Relaxed crystal structures

Sr2RhGa (R3m), relaxed in rev-vdW-DF2:
{"group": "R3m", "cell": {"a": 4.319, "c": 23.836}, "sites": [["Sr", "3a", 0, 0, 0], ["Sr", "3a", 0, 0, 0.1738], ["Rh", "3a", 0, 0, 0.4198], ["Ga", "3a", 0, 0, 0.7537]]}

Ba2PtGa (R3m), relaxed in rev-vdW-DF2:
{"group": "R3m", "cell": {"a": 4.518, "c": 25.103}, "sites": [["Ba", "3a", 0, 0, 0], ["Ba", "3a", 0, 0, 0.1669], ["Pt", "3a", 0, 0, 0.4168], ["Ga", "3a", 0, 0, 0.7501]]}

Sr2PtGa (R3m), relaxed in rev-vdW-DF2:
{"group": "R3m", "cell": {"a": 4.426, "c": 23.32}, "sites": [["Sr", "3a", 0, 0, 0], ["Sr", "3a", 0, 0, 0.171], ["Pt", "3a", 0, 0, 0.4186], ["Ga", "3a", 0, 0, 0.7522]]}

K2AuGa (R3m), relaxed in rev-vdW-DF2:
{"group": "R3m", "cell": {"a": 4.505, "c": 26.092}, "sites": [["K", "3a", 0, 0, 0], ["K", "3a", 0, 0, 0.1785], ["Au", "3a", 0, 0, 0.4225], ["Ga", "3a", 0, 0, 0.7559]]}
